Relaxed structures: F-43m GaN(100) on F-43m ScAuSn(100)

4 cells of GaN(100) on 2 of ScAuSn(100), with [01-1] along [001]; the film is strained by +1.4% and +1.4% in the plane and −1.5% along its normal. The learned potential PET-MAD placed the film on the substrate, for up to three pairs of terminations. DFT then relaxed up to 6 Å on each side of the interface, with the rest of the substrate held and the rest of the film rigid, and the same atoms of each slab alone.

The interface (14 Au, 36 Ga, 36 N, 14 Sc and 14 Sn atoms), relaxed in r2SCAN+rVV10:
114
Lattice="4.5607 4.5607 0 -4.5607 4.5607 0 0 0 56" pbc="T T F"
Au -0.004 2.28 6.813
Sn -2.1 6.84 7.84
Sn 2.099 6.841 7.843
Sc 0.003 4.72 8.068
Sc 0.002 8.961 8.064
Au -2.282 4.561 9.596
Au 2.282 4.559 9.597
Sc -2.28 2.28 11.181
Sn 0.001 4.565 11.212
Sc -2.279 6.84 11.181
Sn 0.001 9.117 11.212
Au 0 2.28 12.797
Au 0 6.841 12.797
Sc 0 0 14.41
Sn -2.28 2.28 14.41
Sn 2.28 2.28 14.41
Sc 0 4.561 14.41
Au -2.28 4.561 16.022
Au 2.28 4.561 16.022
Sn 0 0 17.635
Sc -2.28 2.28 17.635
Sc 2.28 2.28 17.635
Sn 0 4.561 17.635
Au 0 2.28 19.247
Au 0 6.841 19.247
Sc 0 0 20.86
Sn -2.28 2.28 20.86
Sn 2.28 2.28 20.86
Sc 0 4.561 20.86
Au -2.28 4.561 22.472
Au 2.28 4.561 22.472
Sc -2.27 2.304 24.044
Sn 0.009 4.545 24.104
Sc -2.263 6.851 24.083
Sn 0.006 9.107 24.09
Au 0.075 2.27 25.676
Au -0.034 6.82 25.7
Sn 2.299 6.477 27.06
Sc 4.326 4.576 27.369
Sc 0.115 4.513 27.531
Sn -2.257 6.613 27.453
Au -2.502 3.925 28.676
N 0.095 0.587 29.265
N 0.311 5.2 29.333
Ga 1.272 1.823 30.206
Ga 1.323 6.492 30.243
Ga 3.587 4.184 30.435
Ga -0.815 4.252 30.468
N 0.209 2.96 31.451
N -2.125 5.316 31.456
N 2.427 5.32 31.453
N 0.143 7.556 31.466
Ga -3.256 4.153 32.546
Ga -0.962 1.864 32.559
Ga 1.319 4.15 32.557
Ga -0.982 6.438 32.573
N -2.111 3.01 33.647
N 0.171 0.725 33.665
N 2.447 3.019 33.671
N 0.163 5.282 33.656
Ga 1.308 1.87 34.764
Ga -0.974 4.147 34.763
Ga 3.592 4.153 34.769
Ga 1.308 6.429 34.757
N 0.168 3.009 35.863
N -2.113 5.289 35.863
N 2.448 5.289 35.863
N 0.168 7.57 35.863
Ga -0.973 1.869 36.971
Ga -3.253 4.149 36.971
Ga 1.308 4.149 36.971
Ga -0.973 6.429 36.971
N 0.168 0.729 38.078
N -2.113 3.009 38.078
N 2.448 3.009 38.078
N 0.168 5.289 38.078
Ga 1.308 1.869 39.186
Ga -0.973 4.149 39.186
Ga 3.588 4.149 39.186
Ga 1.308 6.429 39.186
N 0.168 3.009 40.293
N -2.113 5.289 40.293
N 2.448 5.289 40.293
N 0.168 7.57 40.293
Ga -0.973 1.869 41.401
Ga -3.253 4.149 41.401
Ga 1.308 4.149 41.401
Ga -0.973 6.429 41.401
N 0.168 0.729 42.508
N -2.113 3.009 42.508
N 2.448 3.009 42.508
N 0.168 5.289 42.508
Ga 1.308 1.869 43.615
Ga -0.973 4.149 43.615
Ga 3.588 4.149 43.615
Ga 1.308 6.429 43.615
N 0.167 3.008 44.718
N -2.113 5.29 44.735
N 2.448 5.29 44.735
N 0.167 7.569 44.718
Ga -0.959 1.882 45.822
Ga -3.266 4.135 45.819
Ga 1.295 4.135 45.819
Ga -0.959 6.443 45.822
N 0.168 0.725 46.938
N -2.114 3.011 46.939
N 2.447 3.011 46.939
N 0.168 5.286 46.938
Ga 1.504 1.668 48.016
Ga -1.17 4.343 48.023
Ga 3.391 4.343 48.023
Ga 1.504 6.229 48.016
N -2.087 5.316 49.225
N 2.474 5.316 49.225

The strained slab of F-43m GaN(100) alone (36 Ga and 36 N atoms), relaxed in r2SCAN+rVV10:
72
Lattice="4.5607 4.5607 0 -4.5607 4.5607 0 0 0 33.6" pbc="T T F"
N 0.139 0.823 6.763
N 0.141 5.381 6.763
Ga 1.145 1.698 7.961
Ga -0.736 4.377 7.961
Ga 3.825 4.378 7.96
Ga 1.145 6.258 7.961
N 0.206 3.045 9.055
N -2.083 5.315 9.055
N 2.477 5.315 9.055
N 0.206 7.605 9.055
Ga -0.952 1.913 10.155
Ga -3.21 4.17 10.165
Ga 1.351 4.171 10.166
Ga -0.952 6.473 10.155
N 0.198 0.763 11.262
N -2.08 3.04 11.272
N 2.481 3.04 11.272
N 0.198 5.324 11.263
Ga 1.335 1.897 12.366
Ga -0.937 4.186 12.366
Ga 3.623 4.186 12.366
Ga 1.335 6.458 12.366
N 0.198 3.042 13.469
N -2.082 5.322 13.469
N 2.478 5.322 13.469
N 0.198 7.602 13.469
Ga -0.942 1.901 14.577
Ga -3.223 4.182 14.577
Ga 1.338 4.182 14.577
Ga -0.942 6.462 14.577
N 0.198 0.761 15.684
N -2.082 3.042 15.684
N 2.478 3.042 15.684
N 0.198 5.322 15.684
Ga 1.338 1.901 16.791
Ga -0.942 4.182 16.791
Ga 3.619 4.182 16.791
Ga 1.338 6.462 16.791
N 0.198 3.042 17.899
N -2.082 5.322 17.899
N 2.478 5.322 17.899
N 0.198 7.602 17.899
Ga -0.942 1.901 19.006
Ga -3.223 4.182 19.006
Ga 1.338 4.182 19.006
Ga -0.942 6.462 19.006
N 0.198 0.761 20.114
N -2.082 3.042 20.114
N 2.478 3.042 20.114
N 0.198 5.322 20.114
Ga 1.338 1.901 21.221
Ga -0.942 4.182 21.221
Ga 3.619 4.182 21.221
Ga 1.338 6.462 21.221
N 0.198 3.04 22.324
N -2.083 5.322 22.341
N 2.478 5.322 22.341
N 0.198 7.601 22.324
Ga -0.929 1.915 23.427
Ga -3.236 4.168 23.425
Ga 1.325 4.168 23.425
Ga -0.929 6.475 23.427
N 0.198 0.758 24.544
N -2.084 3.043 24.545
N 2.477 3.043 24.545
N 0.198 5.319 24.544
Ga 1.534 1.7 25.622
Ga -1.139 4.375 25.629
Ga 3.422 4.375 25.629
Ga 1.534 6.261 25.622
N -2.056 5.349 26.831
N 2.505 5.349 26.831

The interface (14 Au, 36 Ga, 36 N, 14 Sc and 14 Sn atoms), relaxed in r2SCAN+rVV10:
114
Lattice="4.5607 4.5607 0 -4.5607 4.5607 0 0 0 56" pbc="T T F"
Au -0.004 2.28 7.013
Sn -2.1 6.84 8.04
Sn 2.099 6.841 8.043
Sc 0.003 4.72 8.268
Sc 0.002 8.961 8.264
Au -2.282 4.561 9.796
Au 2.282 4.559 9.797
Sc -2.28 2.28 11.38
Sn 0.001 4.565 11.412
Sc -2.279 6.84 11.381
Sn 0.001 9.117 11.412
Au 0 2.28 12.997
Au 0 6.841 12.997
Sc 0 0 14.61
Sn -2.28 2.28 14.61
Sn 2.28 2.28 14.61
Sc 0 4.561 14.61
Au -2.28 4.561 16.222
Au 2.28 4.561 16.222
Sn 0 0 17.835
Sc -2.28 2.28 17.835
Sc 2.28 2.28 17.835
Sn 0 4.561 17.835
Au 0 2.28 19.447
Au 0 6.841 19.447
Sc 0 0 21.06
Sn -2.28 2.28 21.06
Sn 2.28 2.28 21.06
Sc 0 4.561 21.06
Au -2.28 4.561 22.672
Au 2.28 4.561 22.672
Sn 0.003 0.011 24.261
Sc 2.252 2.29 24.312
Sn 0 4.566 24.303
Sc 2.276 6.833 24.293
Au -0.044 6.822 25.818
Au -0.051 2.336 25.876
Sc 4.1 4.578 27.355
Sn -2.373 2.515 27.462
Sn -2.287 6.62 27.506
Au -3.162 4.405 29.222
Sc 1.425 4.429 29.499
Ga -0.559 7.179 29.639
Ga -0.853 2.094 29.717
N 0.425 5.815 30.669
N 0.458 1.196 30.761
N -1.709 3.431 30.763
N 2.701 3.554 30.804
Ga -0.686 4.639 31.831
Ga 1.614 6.925 31.83
Ga 1.595 2.329 31.86
Ga 3.881 4.649 31.905
N 0.47 3.505 32.961
N -1.811 5.771 32.951
N 2.727 5.786 32.981
N 0.475 8.051 32.954
Ga -0.679 2.37 34.061
Ga -2.951 4.635 34.064
Ga 1.602 4.633 34.071
Ga -0.671 6.911 34.061
N 0.464 1.219 35.159
N -1.817 3.501 35.17
N 2.752 3.493 35.165
N 0.464 5.777 35.169
Ga 1.606 2.357 36.268
Ga -0.674 4.638 36.268
Ga 3.886 4.638 36.268
Ga 1.606 6.918 36.268
N 0.466 3.497 37.376
N -1.815 5.778 37.376
N 2.746 5.778 37.376
N 0.466 8.058 37.376
Ga -0.674 2.357 38.483
Ga -2.955 4.638 38.483
Ga 1.606 4.638 38.483
Ga -0.674 6.918 38.483
N 0.466 1.217 39.591
N -1.815 3.497 39.591
N 2.746 3.497 39.591
N 0.466 5.778 39.591
Ga 1.606 2.357 40.698
Ga -0.674 4.638 40.698
Ga 3.886 4.638 40.698
Ga 1.606 6.918 40.698
N 0.466 3.497 41.805
N -1.815 5.778 41.805
N 2.746 5.778 41.805
N 0.466 8.058 41.805
Ga -0.674 2.357 42.913
Ga -2.955 4.638 42.913
Ga 1.606 4.638 42.913
Ga -0.674 6.918 42.913
N 0.466 1.217 44.02
N -1.815 3.497 44.02
N 2.746 3.497 44.02
N 0.466 5.778 44.02
Ga 1.607 2.357 45.121
Ga -0.675 4.638 45.12
Ga 3.886 4.638 45.12
Ga 1.607 6.918 45.121
N 0.461 3.501 46.223
N -1.811 5.775 46.224
N 2.75 5.775 46.224
N 0.462 8.062 46.223
Ga -0.675 2.358 47.337
Ga -2.956 4.638 47.336
Ga 1.605 4.638 47.336
Ga -0.675 6.919 47.337
N 0.419 1.171 48.448
N -1.771 3.543 48.446
N 2.79 3.543 48.446
N 0.419 5.732 48.448
Ga 1.607 2.355 48.988
Ga 1.607 6.916 48.988

The strained slab of F-43m GaN(100) alone (36 Ga and 36 N atoms), relaxed in r2SCAN+rVV10:
72
Lattice="4.5607 4.5607 0 -4.5607 4.5607 0 0 0 32" pbc="T T F"
Ga -0.681 2.357 6.583
Ga -0.682 6.918 6.583
N 0.506 1.169 7.142
N -1.87 3.546 7.141
N 2.691 3.546 7.141
N 0.506 5.73 7.141
Ga 1.599 2.357 8.254
Ga -0.682 4.638 8.254
Ga 3.878 4.638 8.254
Ga 1.599 6.918 8.254
N 0.463 3.503 9.371
N -1.828 5.772 9.372
N 2.733 5.773 9.372
N 0.463 8.063 9.371
Ga -0.683 2.357 10.47
Ga -2.963 4.638 10.473
Ga 1.598 4.638 10.473
Ga -0.682 6.918 10.47
N 0.456 1.218 11.574
N -1.822 3.496 11.574
N 2.739 3.496 11.574
N 0.456 5.779 11.574
Ga 1.597 2.358 12.675
Ga -0.683 4.638 12.675
Ga 3.877 4.638 12.675
Ga 1.597 6.918 12.675
N 0.457 3.498 13.782
N -1.824 5.778 13.782
N 2.737 5.778 13.782
N 0.457 8.059 13.782
Ga -0.683 2.358 14.889
Ga -2.964 4.638 14.889
Ga 1.597 4.638 14.889
Ga -0.683 6.919 14.889
N 0.457 1.218 15.997
N -1.824 3.498 15.997
N 2.737 3.498 15.997
N 0.457 5.778 15.997
Ga 1.597 2.358 17.104
Ga -0.683 4.638 17.104
Ga 3.877 4.638 17.104
Ga 1.597 6.918 17.104
N 0.457 3.498 18.212
N -1.824 5.778 18.212
N 2.737 5.778 18.212
N 0.457 8.059 18.212
Ga -0.683 2.358 19.319
Ga -2.964 4.638 19.319
Ga 1.597 4.638 19.319
Ga -0.683 6.919 19.319
N 0.457 1.218 20.427
N -1.824 3.498 20.427
N 2.737 3.498 20.427
N 0.457 5.778 20.427
Ga 1.597 2.358 21.527
Ga -0.684 4.639 21.526
Ga 3.877 4.639 21.526
Ga 1.597 6.919 21.527
N 0.453 3.502 22.629
N -1.82 5.775 22.631
N 2.741 5.775 22.631
N 0.453 8.062 22.629
Ga -0.684 2.359 23.744
Ga -2.965 4.638 23.742
Ga 1.596 4.638 23.742
Ga -0.684 6.919 23.744
N 0.41 1.171 24.854
N -1.78 3.544 24.852
N 2.781 3.544 24.852
N 0.41 5.732 24.854
Ga 1.598 2.356 25.395
Ga 1.598 6.917 25.395
